Relaxed surfaces of SnHg6Se6Cd11S12 (P1)

Miller indices refer to the conventional cell with roughly a = 9.9 Å, b = 10.1 Å, c = 10.1 Å, alpha = 102.3°, beta = 102.2°, gamma = 77.7°. A slab's termination, or an adsorbate's site, needn't be the most stable one. Unless it was free, the lattice is the bulk crystal's, which may come from another functional.

A (1-10) slab (22 Cd, 12 Hg, 24 S, 12 Se and 2 Sn atoms), relaxed in r2SCAN+rVV10 with the first 24 atoms held:
72
Lattice="10.1516 0 0 4.3155 14.9616 0 0 0 25.3451" pbc="T T F"
Sn 5.211 14.713 11.103
Cd 1.781 3.5 11.645
Cd 5.829 4.426 11.6
S 3.478 5.382 11.564
S 12.334 11.187 11.638
S 8.488 0.402 11.745
S 7.614 6.24 11.719
Cd 6.468 8.505 11.742
Cd 10.591 9.331 11.714
Cd 11.166 13.443 11.699
S 8.25 10.325 11.754
S 3.016 1.322 11.896
Se 5.423 13.135 13.449
Se 10.34 3.755 13.748
Hg 3.199 6.743 13.694
Hg 3.643 11.074 13.723
Hg 7.784 11.962 13.698
Se 6.232 3.089 13.834
Hg 8.549 1.796 13.862
Hg 9.012 6.059 13.856
Se 10.949 7.915 13.905
Se 4.969 8.771 13.9
Se 9.788 13.712 13.914
Hg 4.444 1.203 14.012
Se 3.233 5.53 7.272
Se 8.138 10.492 7.319
Se 12.586 10.991 7.331
Se 8.56 0.48 7.419
Se 3.027 1.042 7.443
Se 7.826 6.053 7.393
Hg 5.613 4.892 7.918
Hg 5.135 14.821 7.917
Hg 2.093 3.356 8.05
Hg 10.465 9.707 8.008
Hg 6.916 8.368 8.07
Hg 11.674 13.254 8.102
Cd 3.075 6.884 9.537
S 5.544 12.621 9.479
S 6.053 2.927 9.577
Cd 3.748 10.844 9.622
Cd 7.916 11.737 9.647
Cd 8.369 1.891 9.657
S 10.288 3.622 9.692
Cd 9.141 5.911 9.688
S 10.868 7.818 9.687
S 4.956 8.604 9.689
S 9.686 13.619 9.657
Cd 4.36 1.014 9.759
S 8.264 10.414 15.822
Cd 5.321 14.432 15.821
S 3.448 5.507 15.941
S 12.436 11.323 15.882
S 8.798 0.452 16.005
S 2.807 1.302 15.993
Cd 1.702 3.599 15.957
S 7.647 6.295 16.019
Cd 10.662 9.501 16.005
Cd 5.783 4.498 16.055
Cd 6.511 8.561 16.081
Cd 11.328 13.585 16.1
Cd 4.286 10.931 17.329
Cd 7.941 12.391 17.332
Cd 8.421 2.502 17.441
Cd 9.716 6.092 17.439
Cd 4.815 1.041 17.5
S 5.597 12.944 17.821
S 10.41 3.808 18.018
S 11.116 8.026 17.999
S 4.922 8.677 18.039
S 6.109 3.044 18.077
S 9.84 13.732 18.113
Sn 3.199 6.778 18.279

A (011) slab (22 Cd, 12 Hg, 24 S, 12 Se and 2 Sn atoms), relaxed in r2SCAN+rVV10 with the first 24 atoms held:
72
Lattice="9.838 0 0 4.3438 15.2323 0 0 0 25.0931" pbc="T T F"
Hg 1.939 2.955 11.446
Hg 6.614 7.71 11.449
S 5.854 0.276 11.52
Se 10.018 0.929 11.511
Cd 7.651 2.082 11.514
S 10.581 5.217 11.52
Se 4.72 5.922 11.515
S 5.484 10.001 11.531
Se 9.214 11.433 11.473
Sn 6.596 12.521 11.547
Hg 11.296 13.21 11.47
Cd 2.394 7.158 11.559
Hg 9.737 9.856 13.534
Se 8.15 7.712 13.622
S 12.017 8.622 13.615
Cd 4.046 10.324 13.573
Se 12.834 12.782 13.603
Cd 4.546 0.385 13.695
Se 3.294 2.694 13.722
S 7.495 3.465 13.651
Hg 5.202 4.543 13.73
Cd 9.251 5.309 13.678
Hg 4.745 14.825 13.824
S 7.125 13.82 13.859
Se 5.72 0.207 7.107
Se 10.393 5.289 7.116
S 10.093 0.901 7.197
Se 5.201 10.351 7.182
S 4.885 6.005 7.268
S 9.763 11.028 7.262
Hg 7.411 11.47 7.619
Hg 7.797 1.5 7.781
Cd 1.415 2.975 7.802
Hg 2.587 6.635 7.881
Cd 6.095 8.04 7.897
Cd 10.884 13.133 7.871
S 7.144 13.666 9.15
Cd 5.146 4.52 9.282
Cd 4.826 14.701 9.259
Cd 4.417 0.38 9.396
S 3.36 2.694 9.351
S 7.452 3.494 9.42
Cd 9.132 5.432 9.422
S 8.1 7.774 9.369
Cd 9.758 9.733 9.445
S 12.835 12.855 9.442
S 12.046 8.62 9.5
Cd 3.979 10.479 9.539
Cd 2.558 7.131 15.666
Cd 6.554 8.046 15.744
S 5.502 10.357 15.667
S 9.612 11.166 15.748
S 5.978 0.146 15.75
Cd 7.593 2.092 15.788
S 10.614 5.27 15.805
S 4.885 6.055 15.755
Cd 7.288 12.204 15.836
Cd 11.345 13.059 15.797
S 9.956 1.077 15.887
Cd 1.853 2.982 15.93
Hg 3.986 0.504 17.35
Hg 8.57 5.622 17.35
Cd 9.908 9.185 17.254
Hg 3.525 10.62 17.343
Cd 4.808 14.3 17.353
S 3.394 2.828 17.907
S 7.905 7.916 17.887
S 12.705 12.903 17.916
Se 7.291 3.508 17.975
Se 2.414 8.415 17.974
Sn 4.951 4.861 18.142
Se 7.158 13.586 18.094

A (-121) slab (33 Cd, 18 Hg, 36 S, 18 Se and 3 Sn atoms), relaxed in r2SCAN+rVV10 with the first 36 atoms held:
108
Lattice="12.5371 0 0 0.5857 20.804 0 0 0 23.4202" pbc="T T F"
Sn 9.006 7.25 10.835
Hg 1.692 20.793 11.035
Cd 5.523 13.98 11.091
Cd 9.702 14.022 11.117
Se 1.525 16.555 11.126
Cd 9.378 0.051 11.21
S 9.38 2.597 11.162
Hg 1.016 6.933 11.204
S 5.564 9.606 11.219
Hg 1.571 13.899 11.187
S 9.852 16.565 11.209
Cd 5.265 0.131 11.301
Se 1.166 2.675 11.283
S 5.239 2.661 11.287
Cd 5.332 7.056 11.319
Se 1.393 9.574 11.279
S 9.85 9.83 11.306
S 5.766 16.495 11.265
Se 11.231 6.2 12.244
S 3.777 19.848 12.233
Cd 7.664 10.599 12.288
S 7.618 13.134 12.262
Cd 7.347 3.465 12.417
Hg 11.424 3.474 12.404
S 3.202 6.22 12.405
Se 11.855 13.281 12.444
Cd 3.68 17.331 12.409
Cd 7.811 17.454 12.427
S 7.902 19.999 12.43
Cd 3.288 3.699 12.545
S 7.305 5.986 12.535
Cd 3.556 10.522 12.468
S 3.59 13.068 12.477
Hg 11.922 17.348 12.496
Se 12.11 20.025 12.487
Hg 11.892 10.68 12.585
Sn 3.445 13.962 7.055
Se 7.436 2.825 7.319
Se 7.737 9.841 7.35
Se 7.851 16.747 7.286
S 11.948 16.591 7.432
S 11.622 2.708 7.51
S 3.18 2.769 7.467
S 3.38 9.69 7.472
S 11.826 9.753 7.521
S 3.613 16.426 7.555
Hg 7.49 7.419 8.005
Hg 7.711 14.341 8.042
Cd 3.134 0.443 8.129
Hg 7.347 0.443 8.126
Cd 11.725 7.406 8.092
Cd 11.502 0.401 8.187
Cd 3.29 7.385 8.213
Cd 11.965 14.295 8.212
S 9.694 6.032 8.425
Se 5.512 13.058 8.641
Cd 1.502 17.315 8.579
S 1.649 19.915 8.623
Cd 1.127 3.504 8.726
Cd 9.575 3.48 8.728
Hg 5.505 10.237 8.675
Cd 1.348 10.488 8.749
S 1.563 13.093 8.739
Hg 5.279 3.254 8.75
S 1.224 6.101 8.755
Se 5.44 6.065 8.836
Cd 9.831 10.51 8.845
S 9.833 13.104 8.754
Hg 5.718 17.098 8.776
Cd 9.959 17.365 8.766
Se 5.819 19.903 8.82
S 10.03 19.96 8.824
Sn 2.438 0.423 14.479
Hg 7.626 13.747 14.749
Cd 3.213 7.099 14.832
Cd 11.547 7.129 14.781
Se 7.622 9.665 14.772
S 3.519 16.565 14.818
S 11.65 2.716 14.883
S 3.391 9.7 14.863
Cd 3.431 13.976 14.889
Se 7.676 16.588 14.93
Hg 7.675 20.798 14.934
Cd 11.361 0.106 15.049
Se 7.432 2.753 14.973
S 3.394 3.01 14.997
Hg 7.488 6.896 14.991
S 11.786 9.701 14.973
Cd 11.824 14.024 15.026
S 11.854 16.609 14.958
Cd 1.179 4.077 15.369
Hg 5.572 18.032 15.372
Cd 9.628 4.043 15.488
Cd 1.346 10.974 15.466
Hg 5.484 10.973 15.509
Cd 9.723 11.005 15.474
Cd 1.462 17.783 15.453
Cd 9.817 17.939 15.513
Hg 5.473 4.33 15.643
Se 5.26 20.466 15.944
S 1.089 6.412 15.971
S 9.699 13.326 16.147
S 9.611 6.358 16.191
S 1.385 13.284 16.171
S 9.797 20.261 16.189
Se 5.557 13.357 16.322
S 1.451 20.05 16.281
Se 5.288 6.714 16.421
